ZrPt6Ag (Cmmm)

This crystal was derived from ZrPt6Ag (P4/mmm; itself a constructed crystal) by rearranging the Zr and Ag atoms into a pattern of space group Cmmm.

The geometry is from r2SCAN (VASP, 450 eV cutoff) under symmetry constraints. Values from PBEsol (VASP) and the machine-learned potential SevenNet-l3i5 follow a separate relaxation.

Computing times, on virtual CPUs of a shared Intel Xeon server
Method | k-points | One run
r2SCAN (VASP) | 6×4×6 | 6.3 min on 16 CPUs
PBEsol (VASP) | 6×4×6 | 3.7 min on 12 CPUs
SevenNet-l3i5 | n/a | 1.9 s on 1 CPU
One run is the wall time to compute the 24-atom cell from scratch, at fixed geometry with those k-points, plus any analysis of its bands, orbitals and charges, which differs between methods.

The density of states is a broadened average over interpolated bands, and can be 20% or more from the value at the Fermi level itself. The k-mesh alone can make changes of about 3% in the density of states, so its trend here is hardly resolved.

{"space_group": "Cmmm (No. 65)", "abc_angstrom": [5.666, 16.961, 7.997], "angles": [90, 90, 90], "sites": [["Zr", "4i", 0, 0.3308, 0], ["Ag", "2a", 0, 0, 0], ["Ag", "4j", 0, 0.3333, 0.5], ["Zr", "2d", 0, 0, 0.5], ["Pt", "4i", 0, 0.1671, 0], ["Pt", "2b", 0, 0.5, 0], ["Pt", "4j", 0, 0.1647, 0.5], ["Pt", "2c", 0, 0.5, 0.5], ["Pt", "8m", 0.25, 0.25, 0.248], ["Pt", "16r", 0.2495, 0.0831, 0.2498]]}

At 0 K, SevenNet-l3i5 finds no imaginary vibration in a supercell of 48 atoms. In r2SCAN another ordering, of space group Cmmm, lies 35 meV/atom lower.

Property | Method and value
Formation energy (eV/atom) | r2SCAN gives −0.556, PBEsol gives −0.514, SevenNet-l3i5 gives −0.538
Volume per atom (Å³) | r2SCAN gives 16.01, PBEsol gives 15.64, SevenNet-l3i5 gives 16.36
Bulk modulus (GPa) | SevenNet-l3i5 gives 215
Density of states within 0.4 eV of E_F (states/eV per atom) | r2SCAN gives 0.78, PBEsol gives 0.81

It has no band gap in r2SCAN, and the states at the Fermi level are mainly Pt d.